Relaxed structures: amorphous Hf70Al21Ti9 oxide

A learned potential made each cell by melting and quenching, and DFT then relaxed it at 0 K.

A cell of the glass, with its volume free (Al8Hf24O66Ti3), relaxed in r2SCAN+rVV10:
101
Lattice="10.8337 0 0 0 10.8337 0 0 0 10.8337" pbc="T T T"
Hf 10.059 0.506 0.002
O 3.371 8.016 0.125
O 5.583 9.455 0.05
Hf 6.639 5.255 0.239
Ti 7.462 9.08 0.192
O 1.013 7.254 0.263
O 5.315 3.851 0.414
O 10.54 4.856 0.374
O 2.848 5.377 0.506
O 10.189 2.408 0.717
Hf 1.751 9.477 0.753
O 8.279 10.744 0.922
O 0.974 0.496 1.136
Hf 3.604 3.42 1.1
O 9.148 8.172 1.084
Al 9.183 3.975 1.171
O 5.478 6.612 1.308
O 1.536 3.536 1.548
Hf 1.097 5.629 1.648
O 8.016 5.345 1.705
Hf 4.884 8.635 1.848
O 3.41 10.061 1.836
O 6.963 8.794 2.132
O 3.996 1.946 2.463
O 1.042 8.893 2.502
Hf 0.438 2.093 2.583
O 10.166 6.11 2.622
Hf 8.46 7.154 2.726
O 9.674 3.439 2.839
Al 5.272 6.048 2.908
Hf 8.154 10.6 2.987
O 10.082 0.329 3.103
O 4.578 4.496 3.223
Ti 3.605 0.45 3.281
O 4.041 7.274 3.257
O 5.16 9.904 3.529
O 1.777 0.675 3.59
O 1.515 5.947 3.592
Al 0.63 10.13 3.642
O 6.77 6.359 3.784
O 0.999 3.451 4.044
O 7.671 1.273 4.067
O 8.734 9.002 4.059
Hf 10.234 4.834 4.254
Al 2.779 6.762 4.377
O 9.266 6.682 4.83
O 8.303 4.207 5.019
O 3.863 0.415 5.209
Hf 4.728 4.133 5.171
Al 7.762 2.5 5.319
O 0.583 9.43 5.269
O 2.984 8.098 5.52
Hf 4.981 9.566 5.523
O 5.995 2.625 5.69
O 3.318 5.584 5.659
Hf 7.488 6.082 5.693
O 5.681 7.716 5.733
O 0.176 1.806 5.814
O 3.494 2.815 5.87
Hf 9.59 8.646 5.899
Hf 1.509 3.202 5.99
O 0.31 4.858 6.172
Al 4.761 1.473 6.387
O 6.105 0.035 6.527
O 5.729 5.306 6.499
O 7.96 7.83 6.799
O 8.501 2.067 6.893
Hf 1.77 8.944 6.942
Hf 4.357 6.923 6.956
O 9.328 10.352 6.977
O 0.204 7.625 7.096
O 3.947 9.258 7.35
O 8.529 5.421 7.427
Hf 10.543 1.191 7.612
O 1.389 10.755 7.618
O 1.561 2.695 7.941
Hf 10.552 5.658 7.95
Hf 7.568 0.33 7.965
O 4.018 1.243 7.961
O 2.799 7.445 8.498
O 6.63 1.932 8.643
Hf 7.575 7.033 8.645
O 5.498 7.455 8.562
Hf 7.957 3.412 8.716
O 10.062 3.703 8.702
Ti 2.568 1.179 8.926
O 6.812 5.143 9.073
O 1.345 5.298 9.131
O 9.043 1.104 9.168
O 7.622 9.437 9.182
O 9.586 6.981 9.263
Hf 4.259 8.954 9.4
O 0.59 1.352 9.543
O 2.873 10.375 9.868
Hf 0.794 3.394 10.063
Al 2.374 6.559 10.058
O 2.787 2.564 10.288
O 0.007 9.494 10.316
O 7.274 7.271 10.598
Al 10.253 7.852 10.612
O 8.018 3.623 10.704

A cell of the glass, with its volume free (Al6Hf24O63Ti3), relaxed in r2SCAN+rVV10:
96
Lattice="10.526 0 0 0 10.526 0 0 0 10.526" pbc="T T T"
O 3.846 0.453 0.088
O 0.105 1.52 0.061
Hf 9.285 10.508 0.143
O 3.338 5.519 0.235
O 0.011 7.069 0.343
Hf 1.826 0.408 0.38
O 2.532 2.699 0.4
Hf 7.218 4.292 0.518
Hf 2.059 7.143 0.506
Ti 0.52 3.338 0.554
O 8.314 8.714 0.796
Al 4.734 9.639 0.831
O 9.253 3.617 1.119
O 4.915 3.334 1.192
O 5.926 8.196 1.431
O 0.223 9.748 1.456
O 8.202 0.739 1.616
Al 3.26 4.167 1.556
O 1.49 4.661 1.743
O 3.559 8.448 1.729
O 6.729 5.747 1.914
O 5.449 0.329 2.011
Hf 9.83 7.858 2.139
O 7.206 3.117 2.258
O 2.407 0.378 2.401
O 1.34 7.312 2.369
Hf 7.127 9.682 2.401
O 0.503 2.529 2.575
Hf 8.975 2.166 2.86
O 3.873 5.437 2.875
O 9.376 5.999 2.855
Hf 4.943 7.225 2.94
Hf 5.577 2.122 2.97
Hf 2.126 8.975 3.227
O 3.519 2.899 3.252
Hf 0.304 4.653 3.385
O 8.239 8.421 3.425
Hf 7.533 5.169 3.73
O 7.366 1.038 3.918
Hf 1.89 1.69 3.935
O 5.839 8.953 3.89
O 0.2 8.504 4.036
O 9.04 3.775 4.094
O 5.925 3.855 4.194
Al 4.25 4.337 4.186
O 10.076 0.968 4.25
O 3.433 7.87 4.347
O 6.032 6.437 4.418
O 1.228 3.4 4.806
O 1.008 5.847 4.838
O 1.81 10.318 4.753
O 5.064 1.399 4.961
Ti 0.003 10.047 5.131
O 8.327 6.402 5.333
Hf 7.034 8.081 5.263
Al 6.702 0.992 5.539
O 3.691 4.026 5.785
Hf 10.222 7.041 5.848
O 9.015 8.926 5.808
O 2.693 1.53 6.229
Ti 3.407 7.726 6.246
Hf 1.648 4.507 6.441
O 1.491 8.127 6.357
O 5.318 7.935 6.463
O 6.876 10.046 6.536
Hf 4.416 2.356 6.659
O 6.759 2.255 6.787
O 0.12 0.114 6.936
O 0.002 5.481 7.143
O 3.228 6.079 7.054
Al 1.36 1.383 7.425
O 1.067 3.057 7.568
O 3.414 9.125 7.555
O 9.954 7.756 7.809
Hf 8.808 9.489 7.756
Hf 5.378 9.311 8.078
O 5.13 1.015 8.282
Hf 1.441 8.919 8.324
Al 6.874 1.668 8.447
O 7.346 8.233 8.376
O 4.1 3.566 8.455
O 1.91 0.487 8.796
O 8.158 0.568 8.908
Hf 4.121 5.656 8.945
O 1.718 6.888 8.999
Hf 10.146 6.114 9.122
O 4.859 7.519 9.147
O 10.236 9.559 9.247
O 0.447 4.418 9.714
O 6.551 2.694 9.825
O 5.914 5.417 9.828
Hf 4.418 2.272 10.039
O 8.303 5.88 9.986
O 5.92 9.548 10.005
Hf 6.749 7.39 10.154
O 2.174 8.998 10.269

A cell of the glass, with its volume free (Al8Hf24O66Ti3), relaxed in r2SCAN+rVV10:
101
Lattice="10.6274 0 0 0 10.6274 0 0 0 10.6274" pbc="T T T"
O 0.707 10.332 0.258
Hf 8.421 3.182 0.36
O 1.459 7.49 0.5
Hf 3.623 1.83 0.601
O 9.845 1.614 0.81
Hf 5.077 9.627 0.833
Hf 6.251 6.126 0.948
Hf 0.492 5.728 0.972
O 3.018 9.554 1.04
O 9.293 8.432 1.341
O 4.501 3.284 1.524
Hf 8.731 10.498 1.487
O 7.547 1.756 1.562
O 10.014 4.041 1.601
O 4.79 7.586 1.588
O 4.853 0.792 1.891
O 6.789 9.716 1.892
Al 1.477 10.375 1.866
O 2.055 1.417 1.998
Hf 2.84 7.587 2.019
O 2.235 5.604 2.131
O 6.636 4.423 2.393
Hf 0.236 2.41 2.543
Hf 5.913 2.404 2.622
O 7.301 6.798 2.671
O 10.528 0.308 2.828
O 0.034 6.502 2.951
O 1.596 9.013 2.991
Hf 9.024 7.645 3.321
O 1.627 3.413 3.638
O 8.504 9.723 3.557
Al 6.625 9.894 3.708
O 9.45 2.307 3.953
Ti 6.959 5.374 4.012
O 3.002 7.195 4.045
O 4.796 9.683 3.983
O 6.802 0.979 4.187
Hf 1.615 5.418 4.154
O 4.68 2.482 4.299
Al 2.997 2.888 4.648
Hf 9.573 0.406 4.811
O 7.261 3.686 4.835
O 8.426 6.142 4.838
O 5.469 5.902 4.922
Hf 1.43 8.599 4.918
O 6.767 8.575 5.038
Al 3.879 0.107 5.118
O 10 8.154 5.062
O 10.573 4.83 5.211
Hf 4.727 7.883 5.219
O 2.605 1.32 5.343
O 3.113 4.513 5.329
O 0.636 10.298 5.631
Hf 6.149 2.131 5.805
Hf 9.139 3.504 5.779
O 3.136 9.253 5.789
O 1.303 6.817 5.863
O 10.292 1.911 6.186
O 4.977 0.56 6.438
Al 4.516 5.022 6.428
Hf 9.827 6.501 6.406
O 8.53 10.341 6.46
O 3.784 6.712 6.577
Ti 7.331 8.961 6.843
O 7.828 2.202 6.869
O 5.162 3.401 6.97
Hf 1.273 1.025 7.074
O 5.405 8.456 7.172
O 8.992 4.797 7.372
Al 2.143 6.32 7.4
O 1.789 2.881 7.534
O 8.389 7.709 7.6
O 5.858 5.596 7.713
O 0.512 5.827 7.858
O 3.274 5.05 8.058
O 6.769 10.264 8.183
Hf 4.65 10.212 8.265
O 2.536 10.425 8.302
Hf 8.319 0.926 8.4
O 10.421 0.754 8.523
Hf 4.623 6.941 8.611
O 2.636 7.53 8.593
Al 10.121 4.826 8.899
O 10.586 8.503 8.879
Ti 2.415 3.648 9.012
Hf 5.825 4.009 9.005
O 7.187 2.329 9.415
O 4.131 3.052 9.544
O 9.735 3.162 9.455
O 4.709 8.7 9.64
Hf 1.645 8.945 9.641
O 4.763 0.525 10.02
O 1.214 4.677 10.014
Hf 8.907 8.061 9.951
Al 0.323 1.312 10.102
O 1.869 2.106 10.113
O 4.868 5.634 10.148
O 8.499 10.173 10.122
O 9.628 6.09 10.172
O 7.198 4.678 10.429
O 7.033 7.461 10.364

A cell of the glass, with its volume free (Al8Hf25O68Ti3), relaxed in r2SCAN+rVV10:
104
Lattice="10.6248 0 0 0 10.6248 0 0 0 10.6248" pbc="T T T"
O 0.577 9.519 0.058
Hf 4.537 5.68 0.25
O 10.122 1.084 0.32
O 1.059 6.626 0.537
Hf 4.655 9.356 0.579
O 2.985 0.015 0.694
O 5.276 1.053 0.729
Hf 9.236 9.691 0.763
Hf 7.284 6.967 0.871
O 3.281 7.755 1.034
O 9.121 5.81 1.143
O 2.327 2.493 1.23
O 7.734 0.58 1.301
Hf 1.206 0.704 1.436
Ti 1.298 3.976 1.403
Hf 8.865 2.311 1.538
O 2.924 5.029 1.636
O 5.954 8.321 1.776
O 6.933 2.995 1.977
O 5.316 5.357 2.06
O 8.305 8.731 2.307
O 0.141 2.615 2.365
Hf 2.035 6.847 2.447
O 10.168 10.456 2.452
Hf 5.694 1.609 2.746
O 0.268 7.695 2.691
O 0.674 5.112 2.835
Ti 9.596 6.005 2.948
O 7.594 6.396 2.888
O 4.751 10.236 2.952
Al 4.035 4.621 3.149
O 4.327 2.9 3.152
O 1.868 0.232 3.285
O 8.97 4.11 3.289
Hf 6.881 4.595 3.285
Hf 6.569 9.176 3.507
O 3.037 8.168 3.822
Hf 9.868 9.018 3.832
Al 3.245 9.934 3.835
O 6.884 0.526 4.024
O 2.82 5.571 4.083
Al 10.288 3.13 4.174
O 6.839 3.002 4.522
O 5.235 5.135 4.482
O 9.399 7.035 4.458
O 1.389 2.699 4.73
O 9.647 1.578 4.846
O 5.788 7.887 4.868
O 8.139 9.147 4.931
Ti 1.225 0.827 5.205
O 0.521 9.443 5.324
O 3.065 0.12 5.404
Hf 3.893 6.96 5.352
O 10.277 4.321 5.625
Hf 7.746 1.537 5.666
O 7.475 5.376 5.688
Hf 1.713 4.492 5.757
Hf 7.71 7.366 5.828
Hf 5.83 3.957 6.118
O 3.678 4.11 6.227
O 1.756 6.481 6.169
O 5.691 1.956 6.358
Al 8.963 4.868 6.709
O 9.406 6.767 6.841
O 3.437 8.355 6.752
Hf 0.419 7.969 6.922
O 1.295 0.874 6.971
O 7.879 3.323 6.968
O 4.86 6.321 7.069
O 7.452 0.319 7.208
O 5.134 9.95 7.349
Hf 3.094 10.305 7.408
O 7.103 8.11 7.64
O 9.689 9.414 7.644
Al 5.762 0.943 7.78
O 1.689 4.057 7.812
O 5.624 4.206 8.135
Hf 3.662 4.793 8.141
Al 8.012 9.555 8.139
Hf 5.081 8.089 8.212
O 1.463 9.344 8.234
O 10.032 2.113 8.319
O 4.043 1.243 8.457
O 9.036 4.97 8.549
O 0.617 7.042 8.733
Hf 10.605 0.316 8.835
Al 0.747 3.033 8.92
Hf 7.413 3.76 9.092
O 6.574 1.873 9.164
O 3.306 6.418 9.262
O 3.66 9.087 9.362
O 1.663 1.586 9.54
O 8.522 10.465 9.588
O 6.117 9.78 9.808
Hf 1.937 8.054 9.926
O 3.903 3.871 9.999
Hf 10.058 6.04 10
O 5.531 7.374 10.196
Hf 3.605 1.821 10.311
O 0.559 4.148 10.342
O 8.75 7.811 10.346
Al 6.883 0.638 10.362
O 6.631 5.211 10.467
O 8.608 3.259 10.579

A cell of the glass, with its volume free (Al6Hf24O65Ti4), relaxed in r2SCAN+rVV10:
99
Lattice="10.6867 0 0 0 10.6867 0 0 0 10.6867" pbc="T T T"
O 9.342 9.386 0.11
Ti 10.23 0.278 0.167
O 6.001 4.883 0.246
O 6.45 7.822 0.165
O 3.593 10.681 0.525
O 3.548 6.599 0.847
O 9.075 1.328 0.917
Hf 1.893 3.273 0.931
Al 2.236 9.631 1.042
Hf 10.017 5.226 1.218
O 5.793 2.339 1.287
O 0.92 6.547 1.446
O 8.366 3.952 1.543
O 0.763 10.495 1.532
O 8.796 6.897 1.6
Ti 4.532 1.147 2.101
O 0.147 3.455 2.129
Hf 6.464 4.375 2.179
O 2.964 2.128 2.274
O 2.108 8.791 2.631
Hf 9.017 2.33 2.653
Hf 2.545 6.788 2.666
O 4.795 10.212 2.806
O 2.31 4.623 2.866
O 4.748 4.54 3.156
Al 0.654 9.852 3.227
O 7.601 1.001 3.412
O 10.134 0.675 3.549
O 9.735 5.396 3.465
O 6.978 5.837 3.537
Hf 8.627 7.261 3.54
O 4.326 7.289 3.647
O 7.238 8.726 3.599
Al 3.454 3.273 3.702
O 9.911 8.848 3.691
O 4.796 1.969 3.821
O 7.265 3.272 3.846
Hf 0.742 4.533 4.25
Hf 5.327 8.996 4.252
O 1.47 6.525 4.443
O 9.885 3.049 4.543
Hf 8.464 10.23 4.485
Al 6.37 1.767 4.604
O 1.755 2.733 4.584
O 1.515 10.566 4.653
Hf 5.001 5.744 4.87
Ti 0.432 1.492 5.009
Hf 8.37 4.534 5.031
O 6.387 10.67 5.23
O 3.82 4.073 5.346
O 8.691 6.507 5.445
O 5.81 7.534 5.812
O 4.224 9.429 5.94
O 9.269 0.609 6.091
O 6.534 5.038 6.051
O 8.182 8.904 6.106
O 0.212 5.109 6.279
O 3.503 6.452 6.258
O 5.996 2.232 6.397
Hf 1.407 6.975 6.463
O 3.7 1.092 6.557
O 8.302 3.25 6.566
O 0.334 8.794 6.557
Hf 2.334 10.244 6.565
O 0.929 1.153 6.721
Hf 4.016 3.035 7.007
Hf 7.476 7.104 6.964
Hf 5.578 0.213 7.122
Ti 4.325 7.76 7.356
O 2.535 8.41 7.391
Al 6.912 4.036 7.549
Hf 9.452 9.593 7.483
Hf 8.585 1.785 7.907
O 8.196 5.374 7.895
O 7.454 0.116 7.959
O 2.339 3.327 7.966
O 5.22 4.147 8.251
O 5.896 7.012 8.294
Hf 10.138 5.03 8.382
O 0.85 6.495 8.379
O 8.642 8.021 8.447
O 10.159 3.051 8.503
O 4.733 9.52 8.451
O 2.293 0.176 8.615
Hf 1.179 1.903 8.599
O 10.041 0.477 8.839
O 4.838 1.383 8.939
O 7.289 2.885 8.966
O 3.544 6.77 8.977
Al 3.823 10.663 9.462
Hf 5.423 3.017 10.033
O 9.377 5.949 10.088
Hf 5.145 6.539 10.191
Hf 1.883 6.714 10.168
O 0.869 4.687 10.418
O 1.786 8.631 10.396
Hf 8.371 7.733 10.485
O 1.046 1.774 10.601
O 3.563 3.469 10.565
